Relaxed structures from a DFT study of C on Cl's site in free-standing monolayer ZrNCl (β)

They can include metastable forms and reference structures, such as a clean host or a free molecule. Learned potentials proposed many of the starting structures, and made any amorphous part.

A slab (CCl53N54Zr54, charge -1, net moment 2 μB), relaxed in HSE06:
162
Lattice="16.2183 9.3637 0 -16.2183 9.3637 0 0 0 22" pbc="T T F"
Cl 0.002 2.082 7.877
Cl -8.996 5.194 7.907
Cl -5.401 5.199 7.911
Cl -1.808 5.214 7.893
Cl 1.811 5.213 7.894
Cl 5.404 5.199 7.912
Cl 8.999 5.194 7.908
Cl -10.788 8.311 7.898
Cl -7.201 8.32 7.907
Cl -3.609 8.334 7.898
Cl 3.612 8.333 7.899
Cl 7.203 8.319 7.907
Cl 10.791 8.311 7.898
Cl 0.002 8.367 7.88
Cl -12.609 11.444 7.907
Cl -9.01 11.442 7.908
Cl -5.413 11.445 7.906
Cl 5.416 11.444 7.906
Cl 9.013 11.441 7.908
Cl 12.612 11.444 7.906
Cl -1.808 11.461 7.9
Cl 1.811 11.46 7.9
Cl -3.616 14.561 7.902
Cl 0.002 14.566 7.905
Cl 3.619 14.561 7.902
Cl -1.81 17.676 7.901
Cl 1.814 17.675 7.901
Zr -7.191 4.156 9.72
Zr -3.58 4.152 9.733
Zr 0.001 4.184 9.681
Zr 3.582 4.151 9.734
Zr 7.194 4.156 9.721
Zr -12.604 7.278 9.71
Zr -9 7.278 9.716
Zr -5.397 7.277 9.716
Zr -1.803 7.303 9.698
Zr 1.805 7.302 9.698
Zr 5.399 7.276 9.717
Zr 9.003 7.278 9.716
Zr 12.607 7.279 9.71
Zr -14.418 10.394 9.706
Zr -10.811 10.399 9.714
Zr -7.208 10.4 9.718
Zr -3.607 10.413 9.712
Zr 0.001 10.419 9.706
Zr 3.61 10.412 9.712
Zr 7.211 10.4 9.718
Zr 10.814 10.399 9.714
Zr 14.421 10.394 9.707
Zr -5.416 13.524 9.716
Zr -1.803 13.535 9.712
Zr 1.807 13.535 9.712
Zr 5.419 13.524 9.716
Zr 0.002 16.657 9.728
N 0.001 0.01 10.142
N 0.001 6.301 10.116
N -12.589 9.347 10.142
N 12.592 9.347 10.141
N -1.803 9.385 10.148
N 1.806 9.384 10.148
N -5.392 3.118 10.16
N -1.77 3.11 10.151
N 1.772 3.11 10.151
N 5.394 3.118 10.161
N -10.796 6.235 10.156
N -7.199 6.237 10.16
N -3.596 6.243 10.152
N 3.598 6.242 10.153
N 7.201 6.237 10.161
N 10.799 6.236 10.156
N -9.003 9.358 10.159
N -5.404 9.362 10.159
N 5.407 9.361 10.159
N 9.006 9.358 10.159
N -7.218 12.481 10.162
N -3.609 12.491 10.157
N 0.002 12.496 10.153
N 3.613 12.491 10.157
N 7.22 12.481 10.161
N -1.808 15.607 10.152
N 1.812 15.607 10.152
N 0.001 4.26 11.791
N -14.36 10.374 11.833
N 14.363 10.375 11.834
N -7.194 4.158 11.869
N -3.588 4.163 11.868
N 3.588 4.162 11.869
N 7.196 4.158 11.87
N -9 7.279 11.867
N -5.398 7.279 11.866
N -1.809 7.305 11.852
N 1.811 7.305 11.852
N 5.4 7.279 11.867
N 9.003 7.279 11.867
N -10.802 10.404 11.867
N -7.205 10.401 11.869
N -3.607 10.41 11.864
N 0.002 10.413 11.858
N 3.61 10.41 11.864
N 7.208 10.401 11.869
N 10.805 10.404 11.866
N -5.414 13.521 11.867
N -1.803 13.525 11.863
N 1.806 13.524 11.863
N 5.417 13.521 11.867
N -3.614 16.633 11.861
N 0.002 16.618 11.865
N 3.617 16.633 11.86
Zr -5.374 3.122 12.312
Zr -1.695 3.093 12.328
Zr 1.697 3.092 12.328
Zr 5.376 3.121 12.312
Zr -10.806 6.24 12.309
Zr -7.197 6.238 12.311
Zr -3.589 6.229 12.304
Zr 3.591 6.228 12.305
Zr 7.199 6.237 12.312
Zr 10.809 6.24 12.309
Zr 0.001 6.276 12.281
Zr -12.606 9.356 12.304
Zr -9.009 9.362 12.312
Zr -5.402 9.36 12.31
Zr -1.802 9.374 12.303
Zr 1.805 9.373 12.303
Zr 5.404 9.359 12.31
Zr 9.012 9.362 12.312
Zr 12.609 9.357 12.304
Zr -7.218 12.482 12.312
Zr -3.606 12.49 12.309
Zr 0.002 12.493 12.305
Zr 3.609 12.49 12.308
Zr 7.221 12.482 12.312
Zr -1.794 15.614 12.308
Zr 1.798 15.613 12.308
Zr 0.003 0.058 12.363
C -0.001 1.961 13.534
Cl -3.577 2.073 14.119
Cl 3.579 2.072 14.119
Cl -9 5.197 14.119
Cl -5.396 5.203 14.122
Cl -1.77 5.203 14.109
Cl 1.771 5.203 14.109
Cl 5.397 5.202 14.122
Cl 9.003 5.197 14.12
Cl -10.797 8.314 14.12
Cl -7.2 8.32 14.119
Cl -3.598 8.328 14.116
Cl 0.001 8.344 14.11
Cl 3.601 8.328 14.116
Cl 7.202 8.32 14.12
Cl 10.8 8.315 14.12
Cl -9.011 11.441 14.121
Cl -5.407 11.443 14.118
Cl -1.803 11.447 14.115
Cl 1.806 11.447 14.115
Cl 5.41 11.443 14.118
Cl 9.014 11.441 14.121
Cl -3.611 14.557 14.118
Cl 0.002 14.55 14.123
Cl 3.614 14.557 14.118
Cl -1.817 17.672 14.117
Cl 1.82 17.672 14.116

A slab (CCl53N54Zr54, charge -1), relaxed in HSE06:
162
Lattice="16.2183 9.3637 0 -16.2183 9.3637 0 0 0 22" pbc="T T F"
Cl -3.573 2.078 7.923
Cl 0.031 2.063 7.941
Cl 3.577 2.073 7.949
Cl -9.01 5.234 7.917
Cl -5.393 5.194 7.931
Cl -1.785 5.177 7.923
Cl 1.815 5.234 7.881
Cl 5.419 5.2 7.871
Cl -7.236 8.307 7.917
Cl -3.617 8.299 7.895
Cl 7.208 8.337 7.866
Cl 10.771 8.301 7.859
Cl -14.423 8.351 7.948
Cl -0.001 8.371 7.859
Cl 3.622 8.374 7.856
Cl -9.029 11.414 7.905
Cl -5.43 11.401 7.882
Cl -1.813 11.438 7.866
Cl 1.821 11.479 7.868
Cl 5.432 11.487 7.882
Cl 9.025 11.468 7.895
Cl -7.228 14.532 7.869
Cl -3.639 14.525 7.856
Cl 0.008 14.556 7.871
Cl 3.621 14.597 7.905
Cl -1.823 17.66 7.881
Cl -10.873 8.359 7.957
Zr -7.174 4.169 9.73
Zr 0.033 4.214 9.707
Zr 3.649 4.204 9.694
Zr -9.023 7.29 9.739
Zr -5.395 7.25 9.73
Zr -1.804 7.299 9.698
Zr 1.816 7.336 9.672
Zr 5.424 7.315 9.669
Zr 8.996 7.277 9.679
Zr 14.388 10.349 9.707
Zr -7.232 10.374 9.713
Zr -3.625 10.382 9.691
Zr -0.002 10.419 9.679
Zr 3.621 10.438 9.677
Zr 7.217 10.433 9.691
Zr 10.797 10.397 9.698
Zr -9.007 13.509 9.69
Zr -5.427 13.493 9.677
Zr -1.821 13.494 9.669
Zr 1.818 13.53 9.69
Zr 5.42 13.561 9.713
Zr -3.643 16.608 9.672
Zr -0.014 16.587 9.694
Zr 1.711 1.093 9.814
Zr -3.538 4.123 9.791
Zr -12.646 7.327 9.761
Zr -10.866 10.409 9.761
N 7.204 6.236 10.121
N 0.01 6.333 10.113
N 3.624 6.309 10.105
N 12.541 9.31 10.113
N -1.809 9.382 10.132
N 1.815 9.416 10.116
N 5.419 9.398 10.122
N 8.991 9.36 10.132
N -10.794 12.476 10.148
N -7.218 12.453 10.137
N -3.627 12.456 10.122
N 0.004 12.492 10.121
N 3.627 12.51 10.137
N -5.445 15.569 10.116
N -1.849 15.556 10.105
N 1.819 15.594 10.148
N -5.371 3.112 10.168
N -1.686 3.054 10.188
N 1.843 3.194 10.159
N -7.212 6.245 10.175
N -3.579 6.217 10.168
N -10.83 6.272 10.177
N -5.42 9.332 10.154
N -9.045 9.365 10.177
N 7.229 12.513 10.154
N -0.043 18.655 10.159
N -12.715 9.422 10.251
N 3.739 4.284 11.827
N 0.046 4.361 11.839
N 1.838 7.347 11.827
N 5.446 7.331 11.825
N 9.004 7.281 11.833
N 14.267 10.265 11.839
N -3.624 10.385 11.846
N -0.002 10.41 11.833
N 3.622 10.43 11.833
N 7.214 10.431 11.846
N -8.99 13.53 11.845
N -5.419 13.497 11.833
N -1.824 13.467 11.825
N 1.809 13.505 11.845
N -0.038 16.469 11.827
N -3.642 16.583 11.827
N -3.538 4.123 11.882
N -7.171 4.16 11.876
N -12.635 7.296 11.9
N -9.012 7.284 11.888
N -5.386 7.251 11.876
N -1.813 7.316 11.857
N -10.835 10.416 11.9
N -7.216 10.382 11.863
N 10.778 10.397 11.857
N 5.421 13.543 11.863
N 1.703 1.098 12.069
Zr -1.469 2.929 12.32
Zr -5.336 3.117 12.315
Zr 5.42 3.148 12.312
Zr 1.812 3.369 12.299
Zr -7.195 6.235 12.323
Zr -3.565 6.184 12.315
Zr 7.215 6.246 12.279
Zr -10.828 6.261 12.322
Zr 3.655 6.318 12.27
Zr 0.01 6.356 12.293
Zr -5.411 9.332 12.306
Zr 12.521 9.298 12.293
Zr -9.034 9.368 12.323
Zr -1.812 9.377 12.292
Zr 1.818 9.403 12.276
Zr 5.421 9.397 12.282
Zr 8.994 9.365 12.292
Zr -7.213 12.465 12.294
Zr -3.625 12.455 12.282
Zr 0 12.477 12.279
Zr 3.619 12.499 12.294
Zr 7.233 12.505 12.306
Zr -1.843 15.524 12.27
Zr -5.432 15.573 12.276
Zr 1.786 15.581 12.312
Zr -0.21 18.594 12.299
Zr -12.682 9.403 12.391
C 0.556 1.76 12.738
Cl 3.605 2.171 14.134
Cl -9 5.2 14.126
Cl -5.372 5.182 14.13
Cl -1.708 5.152 14.113
Cl 1.859 5.312 14.116
Cl 5.456 5.263 14.115
Cl -10.836 8.337 14.144
Cl -7.201 8.316 14.126
Cl -3.593 8.32 14.116
Cl 7.215 8.339 14.096
Cl 10.773 8.282 14.112
Cl 0.016 8.378 14.112
Cl 3.636 8.37 14.094
Cl -5.41 11.43 14.105
Cl -1.813 11.431 14.096
Cl 1.81 11.443 14.097
Cl 9.018 11.436 14.116
Cl 12.705 11.388 14.113
Cl -8.994 11.458 14.122
Cl 5.417 11.455 14.105
Cl -3.629 14.514 14.094
Cl -0.028 14.492 14.115
Cl 3.6 14.545 14.122
Cl -7.203 14.559 14.097
Cl -1.869 17.583 14.116
Cl 1.724 17.641 14.134

A slab (CCl53N54Zr54, charge -2, net moment 1 μB), relaxed in HSE06:
162
Lattice="16.2183 9.3637 0 -16.2183 9.3637 0 0 0 22" pbc="T T F"
Cl 3.621 8.373 7.847
Cl -3.638 14.526 7.847
Cl -3.573 2.079 7.911
Cl 0.031 2.063 7.93
Cl 3.577 2.074 7.937
Cl -9.013 5.236 7.908
Cl -5.397 5.196 7.923
Cl -1.785 5.176 7.911
Cl 1.815 5.232 7.871
Cl 5.419 5.199 7.864
Cl -7.239 8.309 7.908
Cl -3.617 8.298 7.885
Cl 7.209 8.336 7.856
Cl 10.772 8.301 7.851
Cl -14.425 8.351 7.937
Cl -0.001 8.37 7.851
Cl -9.03 11.414 7.896
Cl -5.43 11.401 7.875
Cl -1.812 11.437 7.857
Cl 1.821 11.479 7.86
Cl 5.432 11.487 7.875
Cl 9.025 11.468 7.885
Cl -7.228 14.532 7.86
Cl 0.009 14.557 7.864
Cl 3.62 14.598 7.897
Cl -1.822 17.661 7.871
Cl -10.877 8.361 7.95
Zr -7.177 4.168 9.735
Zr 0.03 4.216 9.71
Zr 3.646 4.203 9.698
Zr -9.021 7.289 9.745
Zr -5.395 7.252 9.735
Zr -1.807 7.297 9.702
Zr 1.818 7.333 9.676
Zr 5.426 7.319 9.675
Zr 8.995 7.278 9.685
Zr -7.235 10.372 9.718
Zr -3.624 10.38 9.697
Zr -0.003 10.42 9.685
Zr 3.618 10.437 9.683
Zr 7.218 10.433 9.697
Zr 10.797 10.401 9.702
Zr 14.384 10.352 9.71
Zr -9.003 13.509 9.696
Zr -5.427 13.496 9.683
Zr -1.824 13.491 9.675
Zr 1.82 13.527 9.696
Zr 5.42 13.565 9.718
Zr -3.64 16.607 9.676
Zr -0.015 16.589 9.698
Zr 1.712 1.092 9.812
Zr -3.534 4.121 9.797
Zr -12.649 7.327 9.765
Zr -10.868 10.412 9.765
N 7.2 6.231 10.119
N 0.01 6.335 10.11
N 3.631 6.305 10.101
N 12.539 9.308 10.11
N -1.804 9.375 10.129
N 1.809 9.409 10.112
N 5.418 9.405 10.119
N 8.999 9.36 10.129
N -7.212 12.448 10.134
N -10.796 12.482 10.144
N -3.634 12.453 10.119
N 0.005 12.498 10.119
N 3.634 12.508 10.134
N -5.442 15.578 10.112
N -1.842 15.552 10.101
N 1.813 15.593 10.144
N -5.371 3.12 10.165
N -1.684 3.053 10.188
N 1.837 3.19 10.157
N -7.207 6.242 10.172
N -3.585 6.212 10.165
N -10.834 6.281 10.175
N -5.422 9.339 10.151
N -12.717 9.423 10.249
N -9.054 9.362 10.175
N 7.223 12.51 10.151
N -0.043 18.663 10.156
N 7.222 4.169 11.849
N 3.736 4.282 11.831
N 0.043 4.357 11.837
N 1.834 7.347 11.831
N 5.443 7.324 11.83
N 9.011 7.286 11.837
N 14.268 10.27 11.838
N -0.003 10.402 11.837
N 3.627 10.431 11.838
N -5.418 13.492 11.838
N -1.819 13.472 11.83
N 1.803 13.51 11.85
N -0.038 16.472 11.831
N -3.643 16.588 11.831
N -3.538 4.123 11.889
N -7.164 4.163 11.881
N -5.386 7.244 11.881
N -12.635 7.303 11.903
N -9.019 7.288 11.893
N -1.81 7.315 11.861
N -10.84 10.412 11.903
N -7.213 10.385 11.868
N -3.631 10.386 11.85
N 7.21 10.436 11.85
N 10.78 10.395 11.861
N 5.419 13.539 11.868
N 1.694 1.103 12.076
Zr -1.465 2.927 12.327
Zr -5.336 3.116 12.312
Zr 5.42 3.147 12.309
Zr 1.811 3.364 12.296
Zr -7.197 6.236 12.318
Zr -3.565 6.184 12.312
Zr 7.218 6.248 12.274
Zr -10.829 6.26 12.319
Zr 3.653 6.317 12.266
Zr 0.01 6.353 12.289
Zr -5.413 9.329 12.301
Zr 12.523 9.3 12.289
Zr -9.034 9.37 12.319
Zr -1.815 9.377 12.287
Zr 1.819 9.404 12.271
Zr 5.423 9.395 12.278
Zr 8.992 9.368 12.287
Zr -7.214 12.466 12.289
Zr -3.623 12.455 12.278
Zr 0 12.474 12.274
Zr 3.617 12.499 12.29
Zr 7.234 12.508 12.301
Zr -1.843 15.526 12.266
Zr -5.432 15.571 12.271
Zr 1.787 15.582 12.309
Zr -0.206 18.599 12.296
Zr -12.686 9.405 12.389
C 0.549 1.764 12.762
Cl 3.603 2.169 14.145
Cl -1.705 5.147 14.126
Cl -9.001 5.201 14.137
Cl -5.37 5.181 14.139
Cl 1.856 5.306 14.126
Cl 5.455 5.262 14.123
Cl -7.203 8.316 14.137
Cl -3.593 8.318 14.127
Cl 7.216 8.34 14.106
Cl 10.776 8.284 14.119
Cl 0.016 8.375 14.119
Cl 3.636 8.368 14.103
Cl -5.411 11.43 14.112
Cl -1.812 11.43 14.105
Cl 1.809 11.443 14.106
Cl 9.02 11.437 14.127
Cl 12.709 11.387 14.126
Cl -8.997 11.458 14.131
Cl 5.416 11.456 14.112
Cl -3.627 14.516 14.103
Cl -0.027 14.494 14.123
Cl 3.598 14.548 14.131
Cl -7.203 14.56 14.106
Cl -1.865 17.589 14.126
Cl 1.725 17.644 14.145
Cl -10.839 8.339 14.153

A slab (CCl53N54Zr54, charge +2, net moment 1 μB), relaxed in rev-vdW-DF2:
162
Lattice="16.242 9.3773 0 -16.242 9.3773 0 0 0 22" pbc="T T F"
Cl 3.607 2.088 7.846
Cl 1.8 17.712 7.846
Cl -3.557 2.079 7.912
Cl -0.031 2.102 7.85
Cl 1.806 5.131 7.924
Cl -5.405 5.204 7.885
Cl -1.775 5.167 7.912
Cl 5.401 5.182 7.877
Cl -9.048 5.252 7.887
Cl -7.268 8.336 7.887
Cl -3.615 8.305 7.872
Cl 0.004 8.3 7.872
Cl 3.61 8.335 7.856
Cl 7.232 8.342 7.853
Cl 10.86 8.349 7.872
Cl -9.077 11.443 7.9
Cl -5.438 11.44 7.861
Cl -1.804 11.446 7.853
Cl 1.81 11.473 7.859
Cl 5.42 11.493 7.861
Cl 9.047 11.481 7.872
Cl -7.226 14.577 7.859
Cl -3.609 14.587 7.856
Cl 0.017 14.612 7.877
Cl 3.598 14.642 7.9
Cl -1.736 17.75 7.924
Cl -10.946 8.403 7.956
Zr 1.771 1.061 9.465
Zr 5.432 7.318 9.639
Zr 9.027 7.297 9.648
Zr -3.622 10.399 9.646
Zr -0.001 10.414 9.648
Zr 3.618 10.431 9.643
Zr 7.23 10.44 9.646
Zr -5.42 13.532 9.643
Zr -1.817 13.517 9.639
Zr -7.216 4.179 9.67
Zr -3.6 4.162 9.684
Zr 0.021 4.163 9.732
Zr 3.639 4.189 9.686
Zr -12.663 7.329 9.74
Zr -9.042 7.304 9.694
Zr -5.422 7.285 9.67
Zr -1.805 7.284 9.67
Zr 1.811 7.308 9.667
Zr -10.874 10.428 9.74
Zr -7.238 10.411 9.666
Zr 10.836 10.425 9.67
Zr 14.452 10.403 9.732
Zr -9.015 13.543 9.66
Zr 1.81 13.538 9.66
Zr 5.411 13.566 9.666
Zr -0.003 16.634 9.686
Zr -3.618 16.658 9.667
N -5.399 3.132 10.139
N -3.608 6.236 10.139
N 0.01 6.236 10.149
N 7.223 6.249 10.109
N -7.235 6.261 10.137
N 3.624 6.277 10.112
N -5.432 9.364 10.118
N -1.806 9.365 10.113
N 1.811 9.386 10.109
N 5.426 9.4 10.099
N 9.033 9.385 10.113
N 12.651 9.377 10.149
N -7.227 12.493 10.116
N -3.623 12.481 10.099
N 0.004 12.501 10.109
N 3.614 12.516 10.116
N 7.221 12.526 10.118
N -5.419 15.619 10.109
N -1.82 15.604 10.112
N 1.839 3.027 10.244
N -1.766 3.103 10.185
N -10.864 6.283 10.156
N -16.14 9.397 10.243
N -9.069 9.392 10.156
N -10.835 12.491 10.157
N 1.812 15.641 10.157
N -12.825 9.488 10.291
N -7.208 4.171 11.843
N 7.23 4.174 11.834
N 3.699 4.275 11.85
N -5.411 7.282 11.843
N -1.808 7.293 11.846
N 1.813 7.314 11.838
N 5.447 7.335 11.814
N 9.027 7.3 11.821
N -7.226 10.41 11.837
N -3.62 10.399 11.82
N -0.004 10.413 11.821
N 3.617 10.429 11.817
N 7.231 10.439 11.82
N 10.827 10.422 11.845
N -5.419 13.533 11.817
N -1.824 13.495 11.814
N 1.805 13.532 11.835
N 5.418 13.556 11.837
N -0.048 16.539 11.85
N -3.623 16.653 11.838
N -3.583 4.152 11.858
N 0.023 4.195 11.913
N -12.631 7.333 11.899
N -9.029 7.297 11.863
N -10.862 10.398 11.899
N 14.425 10.385 11.913
Zr -5.417 3.127 12.309
Zr -1.816 3.132 12.316
Zr 5.46 3.152 12.33
Zr -7.216 6.25 12.309
Zr -3.611 6.253 12.309
Zr -0.005 6.309 12.321
Zr 7.235 6.267 12.284
Zr 3.661 6.352 12.297
Zr -9.014 9.374 12.322
Zr -5.419 9.367 12.293
Zr -1.812 9.382 12.288
Zr 1.811 9.4 12.283
Zr 5.432 9.412 12.278
Zr 9.016 9.381 12.288
Zr 12.58 9.353 12.321
Zr -7.21 12.497 12.291
Zr -3.63 12.47 12.278
Zr -0.006 12.481 12.284
Zr 3.619 12.498 12.291
Zr 7.225 12.513 12.293
Zr -1.866 15.534 12.297
Zr -5.431 15.612 12.283
Zr 1.804 15.576 12.33
Zr 5.422 15.622 12.322
Zr 1.907 3.408 12.374
Zr -12.611 9.365 12.421
Zr -0.193 18.525 12.373
N 1.584 1.169 12.515
C 0.748 1.652 13.311
Cl -3.575 2.073 14.117
Cl -9.02 5.207 14.101
Cl -5.401 5.202 14.097
Cl -1.779 5.186 14.117
Cl 9.028 5.211 14.08
Cl 5.453 5.262 14.098
Cl -10.835 8.339 14.144
Cl -7.215 8.333 14.101
Cl -3.608 8.33 14.09
Cl 10.81 8.323 14.093
Cl 0.001 8.357 14.093
Cl 3.634 8.377 14.086
Cl 7.229 8.353 14.077
Cl -1.815 11.444 14.077
Cl -9.006 11.471 14.1
Cl -5.416 11.45 14.082
Cl 1.806 11.456 14.08
Cl 5.422 11.469 14.082
Cl 9.029 11.462 14.09
Cl -3.633 14.545 14.086
Cl -0.026 14.527 14.098
Cl 3.61 14.567 14.1
Cl 3.707 2.198 14.154
Cl 1.844 5.318 14.153
Cl -1.879 17.624 14.153
Cl 1.754 17.571 14.154

A slab (CCl53N54Zr54, charge +1), relaxed in rev-vdW-DF2:
162
Lattice="16.242 9.3773 0 -16.242 9.3773 0 0 0 22" pbc="T T F"
Cl 7.228 8.341 7.85
Cl -1.805 11.45 7.85
Cl -3.577 2.079 7.886
Cl 0 2.084 7.868
Cl 3.58 2.072 7.877
Cl -9.04 5.241 7.874
Cl -5.409 5.207 7.871
Cl -1.785 5.184 7.886
Cl 1.809 5.173 7.896
Cl 5.407 5.19 7.867
Cl -7.254 8.334 7.874
Cl -3.615 8.315 7.862
Cl 0.002 8.318 7.862
Cl 3.612 8.342 7.851
Cl 10.844 8.342 7.862
Cl -14.441 8.366 7.876
Cl -10.917 8.387 7.929
Cl -9.061 11.446 7.883
Cl -5.432 11.443 7.855
Cl 1.81 11.471 7.854
Cl 5.421 11.485 7.855
Cl 9.038 11.476 7.862
Cl -7.225 14.578 7.854
Cl -3.614 14.581 7.851
Cl 0.013 14.603 7.867
Cl 3.604 14.627 7.883
Cl -1.771 17.727 7.895
Zr 1.762 1.066 9.598
Zr 5.429 7.313 9.645
Zr -3.62 10.404 9.65
Zr 3.617 10.43 9.648
Zr 7.226 10.436 9.65
Zr -5.42 13.533 9.648
Zr -1.814 13.523 9.645
Zr -7.217 4.177 9.666
Zr -3.602 4.164 9.672
Zr 0.015 4.177 9.705
Zr 3.638 4.188 9.682
Zr -12.658 7.325 9.724
Zr -9.039 7.303 9.685
Zr -5.421 7.287 9.666
Zr -1.806 7.29 9.665
Zr 1.812 7.308 9.664
Zr 9.024 7.294 9.652
Zr -10.868 10.425 9.724
Zr -7.236 10.412 9.665
Zr 0 10.418 9.652
Zr 10.83 10.421 9.665
Zr 14.437 10.402 9.704
Zr -9.018 13.54 9.661
Zr 1.811 13.542 9.661
Zr 5.412 13.564 9.665
Zr -0.004 16.636 9.681
Zr -3.619 16.658 9.664
N -5.404 3.13 10.127
N -3.608 6.24 10.127
N 7.222 6.249 10.108
N -10.853 6.275 10.142
N -7.23 6.258 10.128
N 0.006 6.253 10.134
N 3.622 6.28 10.109
N -9.056 9.387 10.142
N -5.428 9.366 10.115
N -1.807 9.371 10.111
N 1.81 9.389 10.108
N 5.424 9.396 10.101
N 9.028 9.382 10.111
N 12.635 9.371 10.134
N -10.826 12.489 10.141
N -7.224 12.493 10.113
N -3.621 12.485 10.101
N 0.004 12.502 10.108
N 3.615 12.513 10.113
N 7.221 12.521 10.115
N -5.421 15.618 10.108
N -1.823 15.604 10.109
N 1.818 15.634 10.14
N -1.776 3.109 10.151
N 1.823 3.094 10.184
N -16.206 9.377 10.184
N -12.771 9.457 10.254
N -7.21 4.17 11.838
N -3.59 4.157 11.844
N 3.713 4.261 11.845
N -5.412 7.284 11.838
N -1.811 7.296 11.841
N 1.812 7.312 11.835
N 5.444 7.328 11.819
N 9.026 7.298 11.824
N -7.224 10.412 11.835
N -3.618 10.403 11.823
N -0.003 10.415 11.824
N 3.617 10.428 11.821
N 7.228 10.435 11.823
N 10.823 10.423 11.841
N -9.012 13.549 11.834
N -5.418 13.535 11.821
N -1.819 13.503 11.819
N 1.807 13.533 11.834
N 5.418 13.553 11.835
N -0.028 16.534 11.845
N -3.621 16.655 11.835
N 0 4.199 11.887
N -12.625 7.325 11.883
N -9.027 7.295 11.855
N -10.852 10.397 11.883
N 14.411 10.404 11.887
N 1.624 1.146 12.245
Zr -5.415 3.126 12.297
Zr -1.812 3.13 12.288
Zr -10.826 6.251 12.311
Zr -7.218 6.251 12.3
Zr -3.61 6.252 12.297
Zr -0.004 6.298 12.308
Zr 3.654 6.324 12.293
Zr 7.231 6.26 12.283
Zr -9.022 9.376 12.311
Zr -5.42 9.369 12.288
Zr -1.811 9.382 12.285
Zr 1.811 9.394 12.282
Zr 5.428 9.403 12.279
Zr 9.016 9.38 12.285
Zr 12.59 9.358 12.308
Zr -10.797 12.519 12.321
Zr -7.214 12.497 12.288
Zr -3.625 12.478 12.279
Zr -0.001 12.489 12.283
Zr 3.617 12.502 12.288
Zr 7.223 12.512 12.288
Zr -5.426 15.615 12.282
Zr -1.845 15.554 12.292
Zr 1.806 15.595 12.32
Zr -0.16 18.578 12.349
Zr 1.878 3.353 12.35
Zr -12.634 9.378 12.393
C 0.824 1.608 13.187
Cl -3.581 2.08 14.111
Cl -9.018 5.207 14.1
Cl -5.403 5.203 14.094
Cl -1.788 5.187 14.111
Cl 1.83 5.296 14.137
Cl 5.455 5.256 14.106
Cl -10.835 8.34 14.129
Cl -7.214 8.332 14.1
Cl -3.609 8.33 14.09
Cl 10.813 8.328 14.093
Cl -0.001 8.352 14.094
Cl 3.629 8.368 14.089
Cl 7.229 8.351 14.083
Cl -1.813 11.445 14.083
Cl -9.004 11.466 14.102
Cl -5.415 11.451 14.086
Cl 1.807 11.454 14.084
Cl 5.422 11.467 14.086
Cl 9.028 11.464 14.09
Cl -0.019 14.529 14.106
Cl -7.211 14.588 14.084
Cl -3.627 14.554 14.089
Cl 3.614 14.568 14.101
Cl -1.867 17.647 14.137
Cl 3.692 2.154 14.15
Cl 1.786 17.607 14.15
